Relaxed structures from a DFT study of interstitial Al in B4C (Cm)

They can include metastable forms and reference structures, such as a clean host or a free molecule. Learned potentials proposed many of the starting structures, and made any amorphous part.

A periodic cell (1 Al, 96 B and 24 C atoms, charge +2, net moment 1 μB), relaxed in HSE06:
121
Lattice="-4.8622 0 8.8409 -8.7521 -5.594 -0.0004 8.7521 -5.594 0.0004" pbc="T T T"
B 0.865 -9.751 0.518
B -3.509 -6.963 0.512
B 0.868 -7.031 0.518
B 5.188 -6.93 0.49
B -3.561 -4.259 0.488
B 0.9 -4.166 0.517
B 5.246 -4.227 0.512
B 0.903 -1.429 0.516
B -2.004 -9.29 1.334
B -2.004 -7.496 1.332
B -6.356 -6.489 1.341
B 2.365 -6.494 1.339
B -6.387 -4.696 1.337
B 2.396 -4.701 1.343
B -2.104 -3.721 1.281
B -2.106 -1.877 1.28
B -0.577 -10.266 1.43
B -4.943 -7.485 1.428
B 3.772 -7.481 1.415
B -0.577 -6.515 1.432
B -0.562 -4.725 1.423
B -4.98 -3.705 1.415
B 3.81 -3.701 1.431
B -0.561 -0.867 1.427
B 0.939 -9.756 2.27
B -7.75 -6.989 2.306
B -3.432 -6.97 2.261
B 0.94 -7.024 2.27
B 5.266 -6.951 2.261
B -3.485 -4.236 2.26
B 0.999 -4.196 2.311
B 5.321 -4.217 2.261
Al -0.586 -2.797 2.313
B -2.552 -8.39 2.78
B -6.923 -5.571 2.803
B 1.828 -5.615 2.804
B -2.655 -2.795 2.8
B -4.338 -8.391 2.903
B -8.73 -5.569 2.916
B 0.022 -5.619 2.919
B -4.41 -2.798 2.895
C 1.068 -8.39 3.093
C -3.31 -5.595 3.083
C 5.443 -5.592 3.085
C 1.073 -2.792 3.197
B -0.274 -8.389 3.585
B -4.646 -5.611 3.586
B 4.106 -5.575 3.587
C -1.616 -8.39 4.076
C -5.986 -5.588 4.089
C 2.766 -5.599 4.09
C -1.616 -2.796 4.055
B -0.078 -2.792 4.335
B -6.7 -8.392 4.42
C -5.03 -8.389 4.404
B 1.935 -8.392 4.418
C -9.463 -5.585 4.387
B -2.445 -5.596 4.41
C -0.712 -5.6 4.389
B 6.309 -5.594 4.409
C -5.097 -2.796 4.397
B -1.564 -9.753 4.935
B -1.562 -7.029 4.935
B 2.81 -6.959 4.946
B -5.941 -4.229 4.944
B -1.596 -4.156 4.934
B -1.593 -1.44 4.933
B -5.92 -6.941 4.959
B 2.832 -4.247 4.959
B -8.817 -6.522 5.721
B -8.809 -4.7 5.749
B -0.064 -4.67 5.722
B -4.407 -9.291 5.775
B -7.356 -7.487 5.84
B -4.406 -7.496 5.773
B 1.364 -7.479 5.844
B -0.058 -6.491 5.754
B -3.02 -4.689 5.846
B -7.388 -3.707 5.844
B -4.44 -3.698 5.764
B 1.394 -3.701 5.843
B -4.44 -1.9 5.762
B -3.019 -0.906 5.848
B -3.001 -10.281 5.85
B -3.001 -6.501 5.854
B -1.486 -9.772 6.678
B -5.84 -6.965 6.7
B -1.487 -7.011 6.678
B 2.88 -6.97 6.692
B -5.872 -4.218 6.69
B -1.506 -4.165 6.682
B 2.914 -4.223 6.699
B -1.507 -1.43 6.681
B -4.984 -8.391 7.215
B -9.365 -5.61 7.187
B -0.614 -5.58 7.189
B -5 -2.797 7.212
B -6.795 -8.393 7.318
B -11.157 -5.6 7.316
B -2.405 -5.589 7.317
B -6.801 -2.797 7.306
C -1.369 -8.392 7.488
C -5.728 -5.586 7.52
C 3.026 -5.6 7.52
C -1.361 -2.797 7.509
B -2.73 -8.39 7.924
B -7.085 -5.615 7.958
B 1.668 -5.573 7.956
B -2.706 -2.798 7.977
C -4.043 -8.391 8.509
C -8.425 -5.609 8.478
C 0.328 -5.58 8.479
C -4.046 -2.797 8.51
C -7.516 -8.391 8.807
B -0.523 -8.392 8.811
C -11.879 -5.593 8.816
B -4.857 -5.594 8.828
C -3.128 -5.593 8.817
C -7.562 -2.796 8.776
B -0.494 -2.799 8.832
B -4.857 -0.003 8.828

A periodic cell (1 Al, 96 B and 24 C atoms, charge +1), relaxed in HSE06:
121
Lattice="-4.8622 0 8.8409 -8.7521 -5.594 -0.0004 8.7521 -5.594 0.0004" pbc="T T T"
B -4.377 -8.383 0.021
C -2.655 -8.38 0.004
B 0.014 -5.611 0.026
B 5.307 -6.931 0.422
B 0.882 -9.742 0.527
B 0.89 -7.034 0.544
B -3.517 -6.943 0.542
B -3.506 -4.221 0.469
B 0.875 -4.152 0.529
B 0.888 -1.422 0.523
B 5.24 -4.222 0.55
B -1.946 -1.876 1.24
B 3.844 -7.412 1.277
B 2.393 -6.461 1.344
B -6.371 -4.687 1.341
B -1.977 -3.698 1.282
B -0.57 -10.263 1.427
B -2.017 -9.292 1.372
B -1.998 -7.488 1.361
B -6.374 -6.486 1.354
B -0.564 -4.694 1.431
B 2.377 -4.671 1.361
B -4.952 -3.665 1.361
B -0.547 -0.889 1.407
B -4.953 -7.467 1.451
B -0.558 -6.511 1.456
B 3.797 -3.688 1.458
B 5.413 -6.883 2.133
B -3.429 -4.189 2.193
B 0.951 -9.756 2.277
B -3.438 -6.956 2.293
B 0.967 -7.015 2.289
B 0.932 -4.162 2.282
B 5.279 -4.24 2.32
B 0.934 -1.415 2.272
B -2.514 -2.738 2.652
B -4.36 -2.615 2.67
B -2.562 -8.391 2.809
B -6.95 -5.596 2.799
B 1.825 -5.567 2.815
B -4.362 -8.393 2.937
B -8.739 -5.589 2.89
B 0.032 -5.598 2.905
C 1.125 -8.39 3.116
C 5.338 -5.633 3.094
C -3.331 -5.519 3.137
C 1.033 -2.784 3.123
B -4.709 -5.733 3.54
B -0.222 -8.408 3.586
B -0.318 -2.817 3.579
B 3.976 -6.105 3.662
C -1.582 -8.404 4.073
C -6.019 -5.651 4.093
C 2.697 -5.48 4.131
C -1.678 -2.807 4.085
C -4.986 -2.091 4.07
Al -3.611 -3.57 4.335
B -6.835 -8.376 4.449
C -5.092 -8.39 4.418
C -9.477 -5.611 4.369
B -2.408 -5.636 4.449
C -0.692 -5.613 4.399
B 6.261 -5.615 4.39
B -6.638 -2.781 4.367
B -1.57 -9.779 4.914
B -1.535 -7.068 4.949
B 2.805 -4.183 4.944
B -1.567 -1.415 4.946
B -5.947 -6.98 4.973
B 2.685 -6.799 4.957
B -5.857 -4.343 5.028
B -1.515 -4.204 4.983
B -8.793 -4.713 5.708
B -4.393 -1.958 5.703
B -3.013 -10.287 5.839
B -4.436 -9.294 5.77
B -4.434 -7.504 5.783
B -8.805 -6.509 5.759
B -0.031 -6.518 5.764
B -0.019 -4.71 5.775
B -7.317 -3.741 5.795
B -7.382 -7.482 5.884
B 1.395 -7.514 5.857
B -2.981 -6.546 5.875
B 1.377 -3.689 5.878
B -3.003 -0.913 5.876
B -2.951 -4.781 5.988
B -4.474 -3.931 6.018
B -1.478 -9.781 6.655
B -5.866 -6.987 6.721
B -1.463 -7.039 6.692
B -1.445 -4.187 6.732
B 2.894 -4.219 6.698
B -5.84 -1.389 6.681
B -1.484 -1.426 6.692
B -5.918 -4.293 6.779
B -4.986 -8.399 7.229
B -9.359 -5.596 7.189
B -0.572 -5.606 7.213
B -4.984 -2.83 7.225
B -11.151 -5.589 7.319
B -6.763 -2.814 7.301
B -6.785 -8.397 7.355
B -2.354 -5.634 7.382
C -1.346 -8.416 7.474
C 3.064 -5.611 7.506
C -1.35 -2.799 7.528
C -5.751 -5.66 7.593
B -2.689 -8.409 7.972
B -7.09 -5.641 8.041
B 1.721 -5.546 7.963
B -2.694 -2.784 8.016
C -4.019 -8.384 8.508
C -8.444 -5.593 8.498
C 0.382 -5.548 8.473
C -4.038 -2.783 8.51
B -0.465 -8.379 8.766
B -13.591 -5.583 8.831
C -11.869 -5.585 8.818
C -3.125 -5.588 8.839
C -7.487 -2.796 8.757

A periodic cell (1 Al, 96 B and 24 C atoms, net moment 1 μB), relaxed in HSE06:
121
Lattice="-4.8622 0 8.8409 -8.7521 -5.594 -0.0004 8.7521 -5.594 0.0004" pbc="T T T"
B -4.377 -8.384 0.018
C -2.651 -8.377 0.001
B 0.014 -5.61 0.017
B 5.31 -6.934 0.419
B 0.881 -9.747 0.527
B 0.896 -7.032 0.541
B -3.512 -6.941 0.542
B -3.508 -4.223 0.476
B 0.879 -4.155 0.529
B 5.25 -4.221 0.54
B 0.891 -1.424 0.526
B -1.944 -1.882 1.239
B 3.846 -7.412 1.274
B 2.398 -6.461 1.342
B -6.371 -4.688 1.346
B -1.976 -3.702 1.285
B -0.572 -10.267 1.422
B -2.011 -9.285 1.365
B -4.949 -7.473 1.448
B -1.997 -7.481 1.365
B -6.369 -6.488 1.357
B -0.553 -6.511 1.449
B -0.561 -4.699 1.426
B 2.382 -4.674 1.362
B -4.951 -3.663 1.364
B -0.547 -0.893 1.403
B 3.806 -3.692 1.451
B 5.425 -6.879 2.127
B -3.434 -4.183 2.207
B 0.944 -9.761 2.275
B -3.443 -6.952 2.296
B 0.974 -7.019 2.287
B 0.936 -4.169 2.282
B 5.295 -4.231 2.307
B 0.935 -1.418 2.271
B -2.509 -2.738 2.647
B -4.369 -2.6 2.674
B -2.555 -8.387 2.807
B -6.953 -5.6 2.801
B 1.837 -5.571 2.82
B -4.359 -8.393 2.93
B -8.743 -5.592 2.89
B 0.035 -5.605 2.902
C 1.122 -8.397 3.102
C 5.369 -5.613 3.072
C -3.358 -5.522 3.143
C 1.036 -2.789 3.121
B -0.206 -8.415 3.627
B -4.734 -5.637 3.612
B -0.315 -2.82 3.574
B 4.025 -6.081 3.671
C -1.58 -8.406 4.079
C -6.057 -5.667 4.112
C 2.713 -5.492 4.136
C -1.67 -2.802 4.084
C -4.913 -2.004 4.052
C -5.09 -8.391 4.417
C -9.472 -5.607 4.379
B -2.422 -5.63 4.448
C -0.695 -5.612 4.396
B 6.267 -5.612 4.387
Al -3.607 -3.488 4.353
B -6.653 -2.818 4.369
B 1.919 -2.793 4.449
B -1.571 -9.781 4.924
B -1.545 -7.065 4.948
B 2.809 -4.194 4.943
B -1.561 -1.411 4.948
B -5.957 -6.989 4.974
B 2.662 -6.837 4.955
B -5.882 -4.302 4.99
B -1.518 -4.208 4.979
B -8.802 -4.718 5.741
B -4.385 -1.962 5.711
B -3.015 -10.291 5.84
B -4.436 -9.293 5.77
B -4.44 -7.504 5.783
B 1.375 -7.545 5.826
B -8.806 -6.511 5.771
B -0.032 -6.525 5.755
B -0.023 -4.714 5.772
B -7.359 -3.754 5.842
B -7.387 -7.496 5.886
B -2.985 -6.544 5.875
B 1.38 -3.701 5.876
B -3.002 -0.918 5.881
B -2.966 -4.776 5.991
B -4.451 -3.881 6.013
B -1.488 -9.787 6.665
B -5.872 -6.992 6.72
B -1.464 -7.041 6.689
B -5.913 -4.295 6.75
B -1.448 -4.192 6.726
B 2.896 -4.225 6.698
B -5.825 -1.398 6.661
B -1.487 -1.431 6.697
B -4.989 -8.4 7.228
B -9.37 -5.603 7.203
B -0.574 -5.61 7.208
B -11.155 -5.597 7.324
B -6.773 -2.844 7.306
B -5.018 -2.835 7.253
B -6.787 -8.402 7.353
B -2.355 -5.639 7.376
C -1.346 -8.417 7.477
C 3.07 -5.619 7.5
C -1.358 -2.808 7.53
C -5.748 -5.658 7.579
B 1.725 -5.564 7.942
B -2.688 -8.407 7.976
B -7.096 -5.602 8
B -2.71 -2.789 8.002
C -4.019 -8.386 8.507
C -8.44 -5.594 8.5
C 0.389 -5.552 8.463
C -4.046 -2.784 8.52
B -0.461 -8.381 8.767
B -13.592 -5.588 8.828
C -11.87 -5.589 8.823
C -3.123 -5.586 8.836
C -7.485 -2.808 8.759

A periodic cell (1 Al, 96 B and 24 C atoms, charge -1), relaxed in HSE06:
121
Lattice="-4.8622 0 8.8409 -8.7521 -5.594 -0.0004 8.7521 -5.594 0.0004" pbc="T T T"
B -4.39 -8.392 0.037
C -2.658 -8.399 0.012
C -7.049 -5.608 0.011
B 0.015 -5.603 0.022
C 1.731 -5.595 0
B 8.712 -5.61 0.006
B 3.953 -8.482 0.171
B 5.094 -6.982 0.43
B 5.217 -4.226 0.54
B 0.823 -9.778 0.569
B -3.523 -6.988 0.555
B 0.88 -7.047 0.56
B -3.68 -4.314 0.594
B 0.85 -4.164 0.55
B 0.867 -1.43 0.554
B -2.067 -3.862 1.327
B -1.917 -2.001 1.26
B -2.024 -9.305 1.367
B -2.01 -7.509 1.369
B -6.387 -6.503 1.392
B 2.367 -6.472 1.391
B -6.445 -4.735 1.427
B 2.357 -4.684 1.364
B -0.609 -10.308 1.463
B -4.959 -7.489 1.479
B 3.772 -7.458 1.515
B -0.558 -6.533 1.466
B -0.589 -4.75 1.481
B 3.788 -3.699 1.471
B -0.572 -0.942 1.5
B -5.095 -3.758 1.569
B -3.419 -1.412 2.219
B 0.902 -9.789 2.312
B -3.444 -6.99 2.306
B 0.95 -7.02 2.304
B -3.47 -4.276 2.306
B 0.927 -4.168 2.301
B 5.307 -4.23 2.292
B 0.941 -1.434 2.309
B -2.564 -2.836 2.724
B -2.571 -8.402 2.817
B -6.965 -5.612 2.844
B 1.813 -5.576 2.818
B -4.363 -8.397 2.949
B -8.738 -5.61 2.934
B 0.032 -5.606 2.937
B -4.367 -2.844 2.906
C 1.086 -8.401 3.121
C -3.309 -5.64 3.147
C 5.493 -5.634 3.084
C 1.086 -2.801 3.137
B 4.139 -5.569 3.5
B -0.284 -2.79 3.52
B -0.268 -8.38 3.565
B -4.655 -5.606 3.597
C -1.619 -2.797 4.044
C -1.6 -8.389 4.099
C -5.995 -5.587 4.117
C 2.813 -5.542 4.06
C -5.076 -8.365 4.447
C -9.441 -5.595 4.414
B -2.414 -5.599 4.436
C -0.687 -5.583 4.415
B -6.755 -2.771 4.399
C -5.034 -2.809 4.383
B -2.414 -0.008 4.407
B -6.801 -8.377 4.464
B -1.562 -9.757 4.947
B 2.908 -6.92 4.878
B -1.542 -4.15 4.934
B -1.534 -1.441 4.929
B -1.539 -7.02 4.961
B -5.934 -6.934 5.007
B -5.892 -4.235 4.969
B 2.833 -4.208 4.981
B -4.342 -1.896 5.695
B -3.026 -10.293 5.84
B -4.434 -9.263 5.806
B -4.432 -7.456 5.828
B 1.48 -7.406 5.777
B -8.787 -6.502 5.785
B -0.018 -6.46 5.78
B -8.808 -4.712 5.784
B -2.969 -4.683 5.85
B -0.033 -4.674 5.777
B -7.291 -3.65 5.832
B -4.372 -3.699 5.753
B -2.963 -0.909 5.827
B -7.367 -7.472 5.894
B -2.992 -6.482 5.874
B 1.39 -3.687 5.887
B 3.07 -6.85 6.59
B -5.864 -9.796 6.745
B -1.553 -9.804 6.683
B -1.482 -6.975 6.692
B -5.787 -4.189 6.741
B -1.474 -4.163 6.698
B -1.485 -1.433 6.69
B -5.902 -6.912 6.784
B -9.363 -5.631 7.232
B -0.578 -5.563 7.241
B -4.842 -2.756 7.157
B -6.514 -2.59 7.245
B -4.972 -8.364 7.261
B -11.183 -5.613 7.335
B -2.395 -5.584 7.337
B -6.784 -8.379 7.368
C -1.449 -8.383 7.427
C 2.987 -5.568 7.51
C -1.346 -2.792 7.529
C -5.829 -5.526 7.628
Al -8.335 -3.256 7.615
B 1.67 -6.043 8.133
B -2.669 -2.803 8.051
B -2.608 -8.484 8.268
B -7.073 -5.238 8.47
C -4.014 -2.793 8.531
C -7.159 -1.941 8.53
C -4.03 -8.414 8.56
C -8.498 -5.653 8.551
C 0.29 -5.534 8.558

A periodic cell (1 Al, 96 B and 24 C atoms, charge -2, net moment 1 μB), relaxed in HSE06:
121
Lattice="-4.8622 0 8.8409 -8.7521 -5.594 -0.0004 8.7521 -5.594 0.0004" pbc="T T T"
C -2.661 -8.406 0.021
C -7.049 -5.61 0.009
B -0.03 -5.59 0.02
B 8.714 -5.608 0.007
B 4.356 -2.817 0.048
B 3.93 -8.477 0.168
B 5.102 -6.99 0.43
B 0.841 -4.167 0.549
B 5.217 -4.237 0.543
B 0.828 -9.773 0.567
B -3.542 -7.009 0.564
B 0.868 -7.036 0.554
B -3.671 -4.362 0.613
B 0.866 -1.431 0.552
B -1.92 -2.003 1.264
B -2.025 -9.31 1.372
B -2.017 -7.513 1.374
B -6.388 -6.512 1.394
B 2.361 -6.47 1.393
B -6.438 -4.741 1.424
B 2.352 -4.69 1.365
B -2.064 -3.873 1.363
B -0.606 -10.309 1.464
B -4.964 -7.513 1.489
B 3.768 -7.456 1.512
B -0.571 -6.527 1.464
B -0.592 -4.739 1.492
B 3.786 -3.718 1.478
B -0.572 -0.944 1.503
B -5.074 -3.78 1.568
B -3.417 -1.415 2.213
B 0.907 -9.788 2.308
B -3.448 -7.002 2.311
B 0.942 -7.016 2.297
B -3.48 -4.281 2.32
B 0.929 -4.169 2.301
B 5.307 -4.241 2.296
B 0.94 -1.435 2.309
B -2.564 -2.844 2.725
B -2.572 -8.411 2.821
B -6.964 -5.613 2.842
B 1.811 -5.575 2.817
B -8.735 -5.61 2.935
B 0.033 -5.604 2.937
B -4.364 -2.832 2.901
B -4.365 -8.406 2.956
C 1.09 -8.398 3.115
C 5.498 -5.642 3.084
C 1.086 -2.8 3.14
C -3.307 -5.653 3.158
B 4.141 -5.574 3.495
B -0.287 -2.792 3.51
B -0.261 -8.382 3.567
B -4.652 -5.6 3.6
C -1.618 -2.799 4.047
C -1.593 -8.393 4.1
C -5.995 -5.585 4.114
C 2.816 -5.532 4.056
B 2.011 -8.358 4.39
C -9.441 -5.602 4.414
B -2.408 -5.603 4.439
C -0.682 -5.582 4.416
C -5.019 -2.784 4.368
B -2.41 -0.011 4.407
B -6.802 -8.374 4.468
C -5.078 -8.365 4.453
B -1.546 -9.765 4.949
B 2.917 -6.912 4.869
B -1.537 -4.152 4.935
B -1.531 -1.441 4.932
B -1.533 -7.023 4.962
B -5.936 -6.928 5.012
B -5.885 -4.223 4.957
B 2.835 -4.203 4.985
B -4.361 -3.69 5.731
B -4.335 -1.883 5.677
B -3.019 -10.289 5.839
B -4.432 -9.257 5.811
B -4.435 -7.448 5.835
B 1.488 -7.405 5.774
B -8.788 -6.499 5.795
B -0.012 -6.46 5.779
B -8.791 -4.716 5.791
B -2.963 -4.682 5.844
B -0.03 -4.675 5.78
B -7.275 -3.641 5.818
B -2.963 -0.906 5.819
B -7.369 -7.47 5.899
B -2.987 -6.483 5.876
B 1.392 -3.685 5.892
B 3.079 -6.845 6.58
B -1.54 -9.809 6.684
B -1.476 -6.984 6.691
B -5.758 -4.18 6.709
B -1.473 -4.168 6.699
B -1.492 -1.434 6.691
B -5.861 -9.79 6.751
B -5.913 -6.892 6.795
B -4.835 -2.749 7.141
B -0.577 -5.568 7.242
B -6.499 -2.583 7.225
B -4.968 -8.354 7.267
B -11.19 -5.613 7.327
B -9.382 -5.64 7.259
B -2.398 -5.588 7.337
B -6.784 -8.373 7.375
C -1.429 -8.391 7.419
C 2.989 -5.564 7.51
C -1.349 -2.798 7.533
C -5.862 -5.487 7.619
Al -8.304 -3.284 7.646
B 1.676 -6.052 8.135
B -2.672 -2.805 8.05
B -2.573 -8.47 8.304
B -7.209 -5.075 8.337
C -4.017 -2.792 8.528
C -7.144 -1.948 8.531
C -4.016 -8.408 8.558
C -8.55 -5.71 8.589
C 0.292 -5.544 8.557
C -3.147 -5.595 8.838

A periodic cell (1 Al, 96 B and 24 C atoms, charge -3), relaxed in HSE06:
121
Lattice="-4.8622 0 8.8409 -8.7521 -5.594 -0.0004 8.7521 -5.594 0.0004" pbc="T T T"
C -2.66 -8.418 0.025
C -7.046 -5.608 0
B -0.062 -5.58 0.024
C 1.704 -5.597 0
B 8.719 -5.604 0.004
B 4.353 -2.833 0.055
B 3.83 -8.404 0.163
B 5.09 -6.989 0.435
B 0.838 -4.17 0.548
B 5.219 -4.247 0.547
B 0.871 -1.429 0.546
B 0.837 -9.762 0.558
B -3.54 -7.037 0.569
B 0.852 -7.028 0.555
B -3.594 -4.416 0.616
B -1.917 -2.01 1.265
B -2.02 -9.318 1.373
B -2.016 -7.521 1.379
B -6.382 -6.518 1.388
B 2.356 -6.466 1.411
B -6.414 -4.745 1.405
B 2.349 -4.693 1.37
B -2.045 -3.884 1.406
B -0.595 -10.311 1.462
B -4.962 -7.528 1.495
B 3.761 -7.438 1.526
B -0.578 -6.52 1.469
B -0.586 -4.729 1.512
B -5.011 -3.819 1.523
B 3.788 -3.73 1.484
B -0.566 -0.946 1.5
B -3.412 -1.42 2.213
B 0.925 -9.787 2.299
B -3.446 -7.015 2.316
B 0.938 -7.013 2.3
B -3.482 -4.284 2.331
B 5.312 -4.251 2.299
B 0.932 -4.168 2.304
B 0.947 -1.435 2.302
B -2.559 -2.857 2.733
B -2.567 -8.421 2.825
B -6.954 -5.613 2.832
B 1.807 -5.57 2.823
B -8.728 -5.614 2.929
B 0.035 -5.601 2.942
B -4.351 -2.825 2.896
B -4.363 -8.415 2.961
C 1.095 -8.399 3.113
C 5.499 -5.648 3.085
C 1.087 -2.797 3.138
C -3.304 -5.666 3.163
B 4.142 -5.596 3.498
B -0.293 -2.796 3.493
B -0.251 -8.391 3.577
B -4.649 -5.58 3.592
C -1.586 -8.399 4.101
C -5.992 -5.582 4.108
C 2.818 -5.528 4.058
C -1.612 -2.8 4.054
C -9.447 -5.613 4.402
B -2.406 -5.606 4.439
C -0.683 -5.581 4.418
B -6.727 -2.764 4.385
C -5.005 -2.769 4.358
B -2.409 -0.016 4.407
B -6.806 -8.37 4.47
C -5.081 -8.363 4.454
B 2.918 -6.911 4.867
B -1.536 -4.154 4.935
B -1.529 -1.44 4.93
B -1.524 -9.777 4.951
B -1.532 -7.025 4.961
B -5.94 -6.923 5.011
B -5.89 -4.218 4.953
B 2.836 -4.2 4.986
B -4.361 -3.689 5.722
B -4.333 -1.875 5.665
B -3.009 -10.285 5.842
B -4.428 -9.252 5.813
B -4.441 -7.442 5.836
B 1.488 -7.411 5.774
B -8.786 -6.49 5.795
B -0.011 -6.463 5.78
B -8.772 -4.714 5.806
B -2.965 -4.681 5.839
B -0.031 -4.678 5.782
B -7.273 -3.643 5.821
B -2.963 -0.905 5.812
B -7.374 -7.469 5.899
B -2.99 -6.482 5.874
B 1.391 -3.685 5.892
B 3.081 -6.848 6.578
B -1.481 -6.99 6.686
B -10.279 -4.22 6.684
B -5.747 -4.173 6.695
B -1.476 -4.171 6.698
B -1.493 -1.436 6.689
B -5.861 -9.787 6.751
B -5.926 -6.877 6.8
B -4.839 -2.746 7.136
B -0.581 -5.571 7.242
B -6.501 -2.589 7.215
B -4.976 -8.346 7.267
B -9.385 -5.65 7.281
B -11.189 -5.617 7.32
B -2.402 -5.59 7.336
B -6.786 -8.374 7.376
C -1.445 -8.395 7.401
C 2.988 -5.564 7.511
C -1.35 -2.804 7.536
C -5.894 -5.46 7.619
Al -8.331 -3.246 7.673
B -2.675 -2.805 8.044
B 1.677 -6.059 8.139
B -2.571 -8.403 8.347
B -7.297 -4.996 8.267
C -4.018 -2.793 8.525
C -7.144 -1.949 8.536
C -4.031 -8.393 8.553
C -8.561 -5.762 8.605
C 0.29 -5.548 8.555

A periodic cell (96 B and 24 C atoms), relaxed in DD-RSH-CAM:
120
Lattice="-4.8622 0 8.8409 -8.7521 -5.594 -0.0004 8.7521 -5.594 0.0004" pbc="T T T"
B 0.872 -9.751 0.523
B -3.505 -6.954 0.523
B 0.875 -7.031 0.522
B 5.248 -6.954 0.523
B -3.502 -4.234 0.522
B 0.872 -4.157 0.523
B 5.251 -4.234 0.522
B 0.875 -1.437 0.522
B -1.997 -9.292 1.344
B -1.997 -7.492 1.342
B -6.373 -6.495 1.343
B 2.379 -6.495 1.344
B -6.373 -4.695 1.342
B 2.379 -4.695 1.342
B -1.997 -3.698 1.344
B -1.997 -1.898 1.342
B -0.57 -10.28 1.43
B -4.946 -7.483 1.43
B 3.806 -7.483 1.431
B -0.569 -6.502 1.432
B -0.57 -4.686 1.43
B -4.945 -3.705 1.432
B 3.807 -3.705 1.432
B -0.569 -0.908 1.432
B 0.945 -9.764 2.273
B -3.432 -6.967 2.273
B 0.946 -7.018 2.272
B 5.321 -6.967 2.273
B -3.43 -4.221 2.271
B 0.945 -4.17 2.273
B 5.322 -4.221 2.272
B 0.946 -1.424 2.272
B -2.556 -8.39 2.791
B -6.932 -5.593 2.791
B 1.821 -5.593 2.791
B -2.556 -2.796 2.791
B -4.352 -8.392 2.908
B -8.729 -5.595 2.907
B 0.024 -5.595 2.908
B -4.353 -2.798 2.908
C 1.076 -8.391 3.097
C -3.3 -5.594 3.097
C 5.453 -5.594 3.098
C 1.076 -2.797 3.098
B -0.269 -8.391 3.573
B -4.646 -5.594 3.573
B 4.107 -5.594 3.573
B -0.269 -2.797 3.573
C -1.611 -8.39 4.082
C -5.987 -5.593 4.081
C 2.766 -5.593 4.082
C -1.611 -2.796 4.082
C -5.078 -8.39 4.397
C -9.454 -5.593 4.397
B -2.43 -5.595 4.417
C -0.702 -5.593 4.397
B -6.806 -2.798 4.417
C -5.078 -2.796 4.397
B 1.946 -2.798 4.418
B -2.43 -0.001 4.417
B -1.559 -9.751 4.944
B -5.936 -6.954 4.943
B -1.556 -7.031 4.943
B 2.817 -6.954 4.944
B -5.933 -4.234 4.942
B -1.559 -4.157 4.943
B 2.82 -4.234 4.943
B -1.557 -1.437 4.942
B -4.428 -9.292 5.764
B -4.428 -7.492 5.762
B -8.804 -6.495 5.764
B -0.052 -6.495 5.764
B -8.804 -4.695 5.762
B -0.052 -4.695 5.763
B -4.428 -3.698 5.764
B -4.428 -1.898 5.763
B -3.001 -10.28 5.851
B -7.377 -7.483 5.85
B 1.375 -7.483 5.851
B -3 -6.502 5.852
B -3.001 -4.686 5.851
B -7.376 -3.705 5.852
B 1.376 -3.705 5.853
B -3 -0.908 5.852
B -1.487 -9.764 6.693
B -5.863 -6.967 6.693
B -1.485 -7.018 6.692
B 2.89 -6.967 6.694
B -5.861 -4.221 6.692
B -1.486 -4.17 6.693
B 2.891 -4.221 6.692
B -1.485 -1.424 6.692
B -4.987 -8.39 7.211
B -9.363 -5.593 7.211
B -0.611 -5.593 7.212
B -4.987 -2.796 7.211
B -6.784 -8.392 7.328
B -11.16 -5.595 7.328
B -2.407 -5.595 7.328
B -6.784 -2.798 7.328
C -1.355 -8.391 7.518
C -5.731 -5.594 7.518
C 3.022 -5.594 7.518
C -1.355 -2.797 7.518
B -2.701 -8.391 7.993
B -7.077 -5.594 7.993
B 1.676 -5.594 7.994
B -2.7 -2.797 7.993
C -4.042 -8.39 8.502
C -8.418 -5.593 8.502
C 0.334 -5.593 8.502
C -4.042 -2.796 8.502
C -7.509 -8.39 8.817
C -11.885 -5.593 8.817
B -4.861 -5.595 8.838
C -3.133 -5.593 8.818
B -9.237 -2.798 8.838
C -7.509 -2.796 8.817
B -0.485 -2.798 8.838
B -4.861 -0.001 8.838
